Relaxed structures from a DFT study of an O vacancy near the interface of orthorhombic Hf0.5Zr0.5O2(100) on amorphous SiO2

They can include metastable forms and reference structures, such as a clean host or a free molecule. Learned potentials proposed many of the starting structures, and made any amorphous part.

A reaction's end (HHf25O173Si37Zr25, charge +1), relaxed in r2SCAN:
261
Lattice="11.3069 0 0 0.0483 11.343 0 0 0 25.8547" pbc="T T T"
O 9.679 8.005 0.018
O 11.192 10.277 0.029
O 6.733 1.076 0.147
O 2.871 6.017 0.151
O 4.938 7.652 0.214
O 9.31 1.897 0.283
O 0.342 6.794 0.311
O 7.259 8.846 0.252
O 4.869 4.122 0.396
O 2.451 10.936 0.373
Zr 2.419 1.855 0.947
Hf 1.09 4.987 0.945
Zr 9.109 4.136 0.951
Hf 3.558 9.317 1.066
Zr 11.295 8.617 1.196
Zr 4.642 5.847 1.294
Zr 6.835 10.704 1.269
Hf 10.466 0.622 1.434
Hf 5.907 2.788 1.357
Hf 8.225 7.412 1.409
O 8.8 10.751 1.735
O 4.25 1.6 1.765
O 10.917 3.699 1.82
O 6.591 6.207 1.858
O 1.866 8.454 1.874
O 7.687 3.33 2.426
O 2.028 3.423 2.431
O 5.317 10.094 2.395
O 0.941 1.101 2.453
O 8.894 5.621 2.584
O 9.912 7.938 2.566
O 6.484 1.033 2.739
O 3.202 5.596 2.659
O 4.164 7.924 2.654
O 11.04 10.249 2.685
O 0.699 6.136 2.928
O 5.286 4.039 2.998
O 7.483 8.693 2.965
O 3.013 10.729 3.023
O 9.789 1.631 3.106
Zr 4.598 0.52 3.617
Zr 0.262 2.866 3.616
Zr 2.425 7.341 3.619
Zr 7.059 5.127 3.653
Zr 9.272 9.711 3.725
Hf 7.949 1.826 4.018
Hf 3.429 4.091 4.019
Hf 10.308 6.313 4.016
Hf 5.649 8.603 3.96
Hf 1.26 10.897 3.981
O 3.492 1.998 4.449
O 10.332 4.251 4.512
O 5.821 6.543 4.467
O 1.242 8.806 4.494
O 8.092 11.115 4.522
O 0.509 1.296 5.032
O 5.067 10.351 5.028
O 7.296 3.569 5.063
O 2.755 5.827 5.126
O 9.572 8.106 5.06
O 1.68 3.569 5.233
O 8.471 5.843 5.221
O 6.181 1.31 5.334
O 3.942 8.097 5.261
O 10.716 10.398 5.273
O 4.686 4.264 5.716
O 0.187 6.533 5.718
O 6.963 8.824 5.674
O 2.476 11.095 5.716
O 9.167 2.028 5.76
Zr 2.31 1.815 6.288
Zr 9.11 4.096 6.301
Zr 4.576 6.36 6.283
Zr 0.078 8.645 6.272
Zr 6.856 10.904 6.289
Hf 10.369 0.648 6.612
Hf 8.125 7.441 6.591
Hf 3.655 9.694 6.612
Hf 5.862 2.892 6.664
Hf 1.367 5.148 6.661
O 6.433 6.244 7.11
O 1.932 8.569 7.129
O 4.142 1.751 7.186
O 10.953 3.987 7.168
O 8.684 10.848 7.174
O 0.828 1.145 7.608
O 9.894 7.972 7.648
O 7.627 3.449 7.73
O 3.15 5.67 7.704
O 5.406 10.25 7.662
O 8.784 5.706 7.849
O 11.043 10.233 7.831
O 1.996 3.407 7.947
O 4.284 7.996 7.868
O 6.535 1.174 7.986
O 0.755 6.282 8.349
O 7.516 8.58 8.332
O 9.767 1.767 8.432
O 5.24 3.968 8.431
O 3.066 10.832 8.38
Zr 6.943 5.241 8.916
Zr 2.509 7.453 8.882
Zr 9.221 9.759 8.889
Zr 4.749 0.658 8.967
Zr 0.177 2.904 8.959
Hf 1.219 10.849 9.147
Hf 10.211 6.448 9.182
Hf 5.704 8.727 9.292
Hf 7.933 1.952 9.356
Hf 3.424 4.064 9.351
O 5.694 6.629 9.693
O 1.213 8.791 9.655
O 10.305 4.38 9.828
O 3.529 1.989 9.996
O 8.288 11.301 9.983
O 0.63 1.233 10.128
O 9.607 8.181 10.245
O 2.728 5.85 10.271
O 5.163 10.484 10.264
O 7.298 3.729 10.43
O 8.41 6.006 10.414
O 10.716 10.405 10.371
O 6.188 1.481 10.642
O 1.597 3.571 10.642
O 3.891 8.231 10.557
O 11.314 6.575 11.024
O 7.026 8.972 10.953
O 4.654 4.317 11.069
O 2.267 10.858 11.136
O 9.168 2.236 11.158
Zr 0.145 8.694 11.449
Zr 2.188 1.573 11.519
Zr 9.046 4.309 11.501
Zr 4.461 6.43 11.458
Hf 10.001 0.441 11.672
Zr 6.755 10.985 11.688
Hf 8.246 7.591 11.843
Hf 1.242 5.301 11.855
Hf 5.907 3.069 12.111
O 6.394 6.413 12.173
O 1.834 8.249 12.312
Hf 3.362 9.527 12.317
O 10.87 4.028 12.531
O 0.267 1.507 12.643
O 8.482 11.135 12.611
O 3.016 5.832 12.857
O 9.902 8.211 12.899
O 3.478 1.026 12.989
O 8.786 5.841 13.022
O 10.996 10.363 12.96
O 5.172 10.414 13.102
O 6.102 1.294 13.154
O 4.617 7.785 13.195
O 1.912 3.302 13.276
O 7.443 3.839 13.252
Si 0.301 2.911 13.407
O 7.301 8.332 13.546
O 4.552 3.445 13.615
Si 6.11 7.29 13.58
Si 4.805 0.531 13.788
O 0.797 5.879 13.791
Si 10.348 9.312 14.022
Si 7.79 5.192 14.145
O 2.707 9.891 14.192
Si 2.277 6.147 14.336
Si 3.171 3.536 14.396
O 6.481 6.072 14.636
O 11.112 2.749 14.902
O 0.301 8.753 14.859
O 9.207 9.635 15.132
O 2.875 4.904 15.201
O 2.535 7.461 15.218
Si 1.883 8.949 15.19
O 4.778 0.696 15.421
O 2.858 2.381 15.511
O 8.65 4.997 15.515
O 0.389 0.287 15.966
Si 11.116 1.757 16.154
Si 4.113 1.844 16.373
O 9.543 1.59 16.54
O 9.455 7.377 16.509
O 5.071 3.173 16.551
Si 9.198 8.987 16.624
Si 9.372 5.792 16.723
O 1.8 9.554 16.723
O 10.824 5.043 16.952
Si 0.559 10.489 17.154
O 7.515 3.093 17.313
O 0.511 2.602 17.366
O 7.777 9.222 17.418
O 10.445 9.708 17.396
Si 8.655 2.104 17.741
Si 6.035 3.609 17.762
O 3.711 1.401 17.888
Si 11.152 3.896 18.005
O 6.158 5.178 18.147
O 8.725 5.46 18.172
O 0.778 0.03 18.491
H 9.706 3.129 18.476
O 8.192 0.952 18.708
Si 7.088 8.915 18.881
Si 7.398 5.802 19.031
O 5.61 2.748 19.056
O 7.432 7.385 19.239
O 5.478 8.987 19.169
Si 4.304 1.828 19.355
O 0.436 4.296 19.402
O 1.189 6.834 19.671
O 7.759 9.976 19.908
Si 8.479 0.034 20.03
O 0.635 9.356 19.981
Si 0.348 10.926 19.974
O 4.789 0.519 20.139
O 10.089 11.165 20.146
O 3.331 2.629 20.385
Si 1.067 5.402 20.412
O 3.102 8.569 20.369
O 7.479 5.061 20.453
Si 1.544 8.174 20.533
Si 4.698 8.711 20.591
O 2.545 5.008 20.859
O 1.013 0.419 21.131
O 5.041 4.432 21.157
O 8.012 0.916 21.261
O 5.264 7.392 21.34
Si 3.557 3.895 21.414
Si 4.703 0.11 21.716
Si 6.541 4.613 21.704
O 0.13 5.502 21.715
O 5.014 9.874 21.672
O 1.027 7.931 22.05
O 7.121 3.218 22.238
O 3.279 0.42 22.342
Si 7.23 1.634 22.451
Si 1.71 0.652 22.562
O 5.785 0.937 22.58
O 6.488 5.731 22.871
Si 0.428 6.639 22.851
Si 5.477 7.005 22.91
O 3.383 3.682 23.011
O 1.41 2.143 23.118
O 4.076 6.694 23.63
O 10.381 6.81 23.695
O 6.184 8.211 23.747
O 1.245 10.927 23.672
O 8.115 1.424 23.786
O 1.613 6.236 23.846
Si 2.509 2.862 24.123
Si 2.826 6.964 24.666
O 3.307 1.739 24.944
O 2.659 8.494 25.152
Si 7.932 1.919 25.291
Si 10.181 6.463 25.285
Si 5.88 8.681 25.252
Si 1.144 11.108 25.263
O 1.867 3.602 25.466
O 10.68 4.815 25.517
O 7.435 3.421 25.638
O 5.207 10.109 25.62
O 0.593 1.237 25.773
O 8.633 5.915 25.821

A reaction's end (HHf25O173Si37Zr25, charge +1), relaxed in r2SCAN:
261
Lattice="11.3069 0 0 0.0483 11.343 0 0 0 25.8547" pbc="T T T"
O 9.682 8.01 0.022
O 11.191 10.282 0.035
O 2.877 6.028 0.1
O 6.723 1.097 0.153
O 4.941 7.665 0.204
O 9.303 1.912 0.286
O 0.355 6.809 0.291
O 7.266 8.861 0.266
O 4.862 4.132 0.393
O 2.45 10.948 0.37
Zr 2.415 1.862 0.947
Hf 1.101 5.007 0.947
Zr 9.113 4.148 0.956
Hf 3.561 9.331 1.056
Zr 11.296 8.621 1.198
Zr 4.634 5.863 1.276
Zr 6.835 10.723 1.268
Hf 10.463 0.63 1.433
Hf 5.902 2.805 1.361
Hf 8.226 7.418 1.412
O 8.797 10.764 1.737
O 4.248 1.612 1.764
O 10.923 3.718 1.822
O 6.585 6.215 1.854
O 1.873 8.464 1.865
O 7.684 3.343 2.431
O 2.028 3.426 2.435
O 5.316 10.103 2.387
O 0.938 1.109 2.45
O 3.176 5.602 2.624
O 8.892 5.632 2.588
O 4.169 7.928 2.649
O 9.911 7.948 2.567
O 6.481 1.044 2.741
O 11.038 10.258 2.685
O 0.693 6.159 2.92
O 5.279 4.057 2.998
O 7.486 8.697 2.971
O 3.012 10.74 3.018
O 9.788 1.645 3.103
Zr 4.595 0.531 3.616
Zr 0.261 2.875 3.615
Zr 2.427 7.354 3.613
Zr 7.057 5.139 3.652
Zr 9.273 9.72 3.726
Hf 7.949 1.839 4.018
Hf 3.425 4.104 4.008
Hf 10.308 6.326 4.018
Hf 5.651 8.613 3.957
Hf 1.26 10.907 3.979
O 3.495 2.014 4.446
O 10.335 4.264 4.513
O 5.821 6.554 4.467
O 1.245 8.816 4.489
O 8.096 11.127 4.521
O 0.512 1.306 5.029
O 5.072 10.361 5.022
O 7.297 3.582 5.063
O 2.76 5.837 5.111
O 9.575 8.116 5.062
O 1.681 3.582 5.231
O 8.472 5.854 5.224
O 6.184 1.322 5.333
O 3.944 8.108 5.259
O 10.72 10.408 5.273
O 4.686 4.275 5.712
O 0.193 6.545 5.716
O 6.965 8.834 5.673
O 2.484 11.107 5.711
O 9.172 2.041 5.758
Zr 2.315 1.828 6.285
Zr 9.114 4.108 6.302
Zr 4.581 6.369 6.28
Zr 0.082 8.656 6.272
Zr 6.861 10.915 6.286
Hf 10.374 0.659 6.61
Hf 8.128 7.453 6.593
Hf 3.659 9.705 6.609
Hf 5.865 2.906 6.661
Hf 1.371 5.159 6.658
O 6.435 6.256 7.112
O 1.936 8.582 7.128
O 4.147 1.764 7.181
O 10.958 4.001 7.168
O 8.69 10.858 7.171
O 0.834 1.156 7.602
O 9.899 7.982 7.647
O 7.633 3.46 7.729
O 3.152 5.683 7.698
O 5.41 10.261 7.653
O 11.049 10.243 7.831
O 2.003 3.418 7.944
O 8.785 5.718 7.854
O 4.289 8.008 7.87
O 6.543 1.185 7.981
O 0.76 6.293 8.348
O 7.521 8.594 8.332
O 9.776 1.776 8.432
O 5.246 3.982 8.428
O 3.073 10.843 8.378
Zr 6.948 5.25 8.919
Zr 2.515 7.464 8.882
Zr 9.228 9.771 8.888
Zr 4.759 0.67 8.96
Zr 0.187 2.914 8.959
Hf 1.228 10.859 9.145
Hf 10.217 6.456 9.183
Hf 5.71 8.737 9.29
Hf 7.941 1.962 9.353
Hf 3.429 4.075 9.351
O 5.704 6.642 9.698
O 1.22 8.801 9.656
O 10.309 4.388 9.824
O 3.542 2.001 9.993
O 8.293 11.31 9.978
O 0.65 1.243 10.12
O 9.611 8.19 10.242
O 5.185 10.497 10.248
O 2.738 5.863 10.27
O 7.31 3.738 10.431
O 8.42 6.012 10.426
O 10.723 10.419 10.37
O 6.197 1.492 10.634
O 1.611 3.586 10.643
O 3.898 8.245 10.567
O 11.32 6.583 11.023
O 7.03 8.976 10.958
O 4.663 4.33 11.063
O 2.279 10.863 11.143
O 9.178 2.245 11.16
Zr 0.146 8.703 11.444
Zr 2.206 1.579 11.519
Zr 9.062 4.316 11.507
Zr 4.468 6.442 11.46
Hf 10.013 0.452 11.676
Zr 6.763 10.994 11.68
Hf 8.246 7.596 11.846
Hf 1.253 5.318 11.86
Hf 5.919 3.077 12.103
O 6.399 6.413 12.184
O 1.827 8.252 12.321
Hf 3.351 9.53 12.343
O 10.897 4.039 12.514
O 0.294 1.518 12.625
O 8.491 11.137 12.603
O 3.018 5.86 12.859
O 9.906 8.216 12.891
O 3.49 1.037 12.996
O 8.797 5.844 13.048
O 11.002 10.369 12.962
O 6.109 1.298 13.144
O 5.175 10.414 13.09
O 4.621 7.79 13.208
O 1.942 3.313 13.285
O 7.454 3.838 13.255
Si 0.328 2.922 13.395
O 4.584 3.477 13.605
Si 6.112 7.292 13.588
O 7.306 8.33 13.555
Si 4.818 0.529 13.784
O 0.806 5.882 13.806
Si 10.346 9.318 14.015
Si 7.783 5.19 14.149
O 2.689 9.9 14.215
Si 2.284 6.171 14.348
Si 3.208 3.564 14.398
O 6.482 6.074 14.646
O 11.108 2.759 14.867
O 0.28 8.751 14.871
O 9.18 9.617 15.105
O 2.918 4.937 15.197
O 2.517 7.485 15.243
Si 1.857 8.972 15.225
O 4.798 0.66 15.417
O 2.956 2.423 15.529
O 8.624 4.993 15.55
O 0.326 0.282 15.942
Si 11.096 1.778 16.134
Si 4.192 1.833 16.376
O 9.522 1.672 16.521
O 5.266 3.071 16.571
O 9.381 7.375 16.566
Si 9.138 9.008 16.603
Si 9.425 5.796 16.683
O 1.736 9.593 16.752
O 10.776 5.017 17.07
Si 0.472 10.521 17.159
O 0.575 2.614 17.296
O 7.694 9.255 17.346
O 10.377 9.696 17.393
O 7.664 3.153 17.645
Si 6.115 3.547 17.849
O 3.736 1.41 17.883
Si 8.992 2.283 17.92
Si 10.986 3.71 18.073
O 6.114 5.164 18.169
O 8.682 5.5 18.259
O 0.566 0.094 18.501
H 8.894 4.562 18.481
O 8.625 1.029 18.842
Si 7.024 8.992 18.82
O 5.595 2.734 19.133
Si 7.228 5.885 19.1
O 7.42 7.448 19.153
O 5.425 8.967 19.155
Si 4.281 1.811 19.372
O 0.358 4.193 19.435
O 1.105 6.761 19.635
O 0.917 9.376 19.828
O 7.666 10.083 19.809
Si 0.349 10.858 19.996
O 4.734 0.474 20.13
Si 8.641 11.34 20.08
O 3.314 2.608 20.409
Si 0.993 5.325 20.387
O 3.156 8.279 20.421
O 10.1 10.769 20.366
O 7.417 5.136 20.492
Si 1.556 8.078 20.481
Si 4.711 8.633 20.602
O 2.487 4.982 20.846
O 0.997 0.414 21.123
O 4.995 4.46 21.166
O 8.094 0.851 21.323
O 5.431 7.378 21.339
Si 3.513 3.895 21.414
Si 4.672 0.071 21.706
Si 6.489 4.59 21.735
O 0.089 5.475 21.717
O 4.934 9.825 21.671
O 0.904 7.946 21.962
O 7.09 3.171 22.157
O 3.266 0.417 22.356
Si 7.234 1.592 22.437
O 5.797 0.873 22.541
Si 1.693 0.651 22.556
Si 0.387 6.649 22.813
O 6.465 5.668 22.939
Si 5.52 6.997 22.927
O 3.36 3.696 23.016
O 1.397 2.143 23.113
O 4.077 6.754 23.584
O 10.359 6.811 23.689
O 1.228 10.93 23.67
O 8.091 1.453 23.795
O 1.61 6.306 23.787
O 6.236 8.194 23.765
Si 2.49 2.866 24.123
Si 2.823 6.998 24.631
O 3.297 1.748 24.942
O 2.667 8.521 25.142
Si 7.922 1.942 25.3
Si 10.183 6.471 25.282
Si 5.896 8.691 25.254
Si 1.139 11.114 25.262
O 1.855 3.608 25.468
O 10.684 4.828 25.523
O 7.43 3.443 25.647
O 5.219 10.12 25.607
O 0.586 1.243 25.771
O 8.634 5.923 25.823

A reaction's end (HHf25O173Si37Zr25, charge +1), relaxed in HSE06:
261
Lattice="11.3069 0 0 0.0483 11.343 0 0 0 25.8547" pbc="T T T"
O 9.691 7.989 0.04
O 2.886 6.005 0.142
O 11.213 10.251 0.059
O 6.75 1.07 0.175
O 4.958 7.647 0.234
O 9.321 1.896 0.285
O 0.358 6.793 0.315
O 7.274 8.852 0.268
O 4.904 4.143 0.405
O 2.462 10.935 0.382
Zr 2.412 1.839 0.959
Zr 9.118 4.133 0.966
Hf 1.102 4.986 0.964
Hf 3.568 9.311 1.074
Zr 11.298 8.595 1.222
Zr 4.647 5.846 1.304
Zr 6.839 10.697 1.289
Hf 10.464 0.607 1.443
Hf 5.913 2.792 1.368
Hf 8.226 7.404 1.421
O 4.241 1.625 1.783
O 10.915 3.726 1.848
O 8.794 10.758 1.757
O 6.586 6.216 1.884
O 1.868 8.468 1.889
O 7.685 3.336 2.435
O 2.017 3.411 2.442
O 5.317 10.098 2.404
O 0.933 1.099 2.457
O 3.187 5.593 2.645
O 8.885 5.62 2.598
O 9.903 7.939 2.578
O 6.474 1.033 2.75
O 4.158 7.923 2.667
O 11.03 10.24 2.698
O 0.701 6.17 2.932
O 5.288 4.064 2.999
O 7.487 8.711 2.966
O 3.017 10.754 3.029
O 9.795 1.643 3.104
Zr 4.592 0.52 3.618
Zr 0.255 2.859 3.62
Zr 2.422 7.338 3.62
Zr 7.056 5.128 3.66
Zr 9.268 9.707 3.733
Hf 7.951 1.825 4.025
Hf 3.428 4.09 4.017
Hf 10.306 6.312 4.026
Hf 5.652 8.603 3.968
Hf 1.259 10.893 3.987
O 3.516 2.006 4.466
O 10.353 4.258 4.528
O 5.839 6.551 4.483
O 1.263 8.809 4.508
O 8.113 11.121 4.536
O 0.517 1.294 5.028
O 5.073 10.358 5.026
O 7.304 3.573 5.061
O 2.762 5.829 5.116
O 9.577 8.108 5.064
O 1.687 3.563 5.233
O 8.479 5.838 5.228
O 6.203 1.308 5.346
O 3.956 8.093 5.271
O 10.725 10.39 5.277
O 4.696 4.281 5.709
O 0.198 6.551 5.715
O 6.977 8.841 5.669
O 2.487 11.11 5.712
O 9.183 2.045 5.754
Zr 2.312 1.813 6.283
Zr 9.112 4.096 6.301
Zr 4.579 6.356 6.282
Zr 0.081 8.644 6.272
Zr 6.86 10.902 6.287
Hf 10.369 0.648 6.61
Hf 8.124 7.444 6.593
Hf 3.654 9.696 6.612
Hf 5.86 2.896 6.663
Hf 1.366 5.15 6.656
O 6.426 6.266 7.119
O 1.925 8.592 7.139
O 4.135 1.775 7.193
O 10.947 4.01 7.177
O 8.68 10.866 7.186
O 0.827 1.156 7.594
O 9.895 7.98 7.644
O 5.406 10.259 7.649
O 7.627 3.459 7.722
O 3.146 5.683 7.69
O 8.773 5.713 7.847
O 11.037 10.238 7.828
O 1.989 3.417 7.941
O 4.272 8.006 7.875
O 6.523 1.184 7.987
O 0.761 6.299 8.338
O 7.524 8.602 8.324
O 9.776 1.786 8.423
O 5.247 3.992 8.42
O 3.073 10.852 8.37
Zr 0.18 2.906 8.947
Zr 6.941 5.245 8.909
Zr 2.503 7.456 8.875
Zr 9.228 9.761 8.881
Zr 4.745 0.66 8.955
Hf 1.224 10.846 9.142
Hf 10.213 6.444 9.176
Hf 7.935 1.953 9.348
Hf 3.426 4.064 9.343
Hf 5.708 8.732 9.284
O 5.71 6.639 9.693
O 1.225 8.797 9.661
O 10.32 4.383 9.83
O 3.547 1.995 9.999
O 8.318 11.309 9.986
O 0.649 1.239 10.104
O 9.607 8.183 10.233
O 5.186 10.496 10.236
O 2.74 5.856 10.255
O 7.307 3.735 10.414
O 8.419 6.001 10.406
O 10.724 10.404 10.362
O 6.204 1.482 10.633
O 1.609 3.571 10.627
O 3.896 8.232 10.558
O 7.03 8.988 10.946
O 11.324 6.587 11.005
O 9.169 2.247 11.143
O 4.662 4.335 11.053
O 2.284 10.872 11.125
Zr 4.465 6.436 11.441
Zr 0.129 8.693 11.436
Zr 2.187 1.572 11.501
Zr 9.049 4.308 11.487
Hf 9.977 0.44 11.656
Zr 6.745 10.994 11.677
Hf 1.242 5.302 11.838
Hf 8.236 7.59 11.83
Hf 5.907 3.074 12.093
O 6.39 6.417 12.162
O 1.807 8.272 12.309
Hf 3.345 9.521 12.321
O 10.869 4.029 12.516
O 0.269 1.512 12.61
O 8.457 11.162 12.602
O 3.01 5.853 12.832
O 9.896 8.209 12.883
O 10.963 10.363 12.944
O 3.458 1.04 12.984
O 8.781 5.836 13.004
O 6.081 1.301 13.133
O 5.154 10.431 13.076
O 7.442 3.843 13.231
O 4.616 7.782 13.181
O 1.911 3.308 13.261
Si 0.303 2.909 13.384
O 7.294 8.327 13.532
O 4.548 3.452 13.589
Si 6.106 7.288 13.567
Si 4.787 0.544 13.77
O 0.801 5.876 13.769
Si 10.332 9.31 14.008
Si 7.785 5.193 14.127
O 2.702 9.888 14.2
Si 2.274 6.159 14.314
Si 3.173 3.547 14.375
O 6.478 6.071 14.617
O 0.286 8.769 14.849
O 11.117 2.736 14.875
O 9.188 9.619 15.119
O 2.885 4.92 15.172
O 2.509 7.466 15.211
Si 1.864 8.957 15.192
O 4.767 0.701 15.404
O 2.869 2.405 15.501
O 8.634 4.999 15.504
O 0.364 0.293 15.976
Si 11.108 1.77 16.142
Si 4.114 1.849 16.361
O 9.534 1.632 16.521
O 9.435 7.37 16.505
O 5.091 3.157 16.552
Si 9.176 8.977 16.611
Si 9.351 5.788 16.716
O 1.766 9.565 16.724
O 10.803 5.048 16.952
Si 0.52 10.493 17.158
O 0.506 2.621 17.346
O 7.514 3.068 17.373
O 7.755 9.211 17.405
O 10.414 9.701 17.385
Si 8.684 2.106 17.761
Si 6.03 3.591 17.78
O 3.696 1.408 17.873
Si 11.146 3.904 17.998
O 6.145 5.16 18.157
O 8.704 5.453 18.162
O 0.692 0.047 18.499
H 9.715 3.146 18.488
O 8.318 0.94 18.743
Si 7.075 8.906 18.87
Si 7.384 5.797 19.029
O 5.583 2.733 19.065
O 7.425 7.378 19.225
O 5.469 8.966 19.171
Si 4.275 1.819 19.348
O 0.419 4.292 19.401
O 1.194 6.809 19.671
O 0.716 9.347 19.921
O 7.734 9.978 19.888
Si 0.347 10.894 19.991
O 4.738 0.5 20.125
Si 8.554 11.341 20.062
O 10.091 11.033 20.256
O 3.319 2.618 20.39
Si 1.064 5.384 20.417
O 3.123 8.502 20.402
O 7.461 5.065 20.455
Si 1.557 8.146 20.526
Si 4.711 8.691 20.604
O 2.54 4.985 20.857
O 1.02 0.388 21.142
O 5.035 4.405 21.194
O 8.026 0.894 21.277
Si 3.546 3.876 21.424
O 5.305 7.394 21.362
Si 4.688 0.105 21.704
Si 6.542 4.603 21.712
O 0.138 5.493 21.726
O 5.011 9.872 21.667
O 0.98 7.938 22.025
O 7.144 3.21 22.224
O 3.276 0.405 22.36
Si 7.231 1.627 22.449
O 5.778 0.946 22.542
Si 1.706 0.626 22.578
O 6.499 5.716 22.882
Si 0.424 6.645 22.85
Si 5.502 7 22.927
O 3.346 3.662 23.016
O 1.394 2.11 23.139
O 4.099 6.698 23.642
O 10.386 6.794 23.71
O 1.247 10.902 23.69
O 8.09 1.417 23.798
O 1.63 6.278 23.831
O 6.207 8.201 23.77
Si 2.487 2.843 24.138
Si 2.846 6.967 24.671
O 3.296 1.736 24.965
O 2.692 8.491 25.169
Si 7.938 1.914 25.306
Si 10.194 6.454 25.303
Si 5.896 8.676 25.27
Si 1.151 11.089 25.28
O 1.856 3.583 25.486
O 10.687 4.815 25.545
O 5.226 10.101 25.641
O 7.45 3.413 25.658
O 0.594 1.213 25.786
O 8.647 5.905 25.845
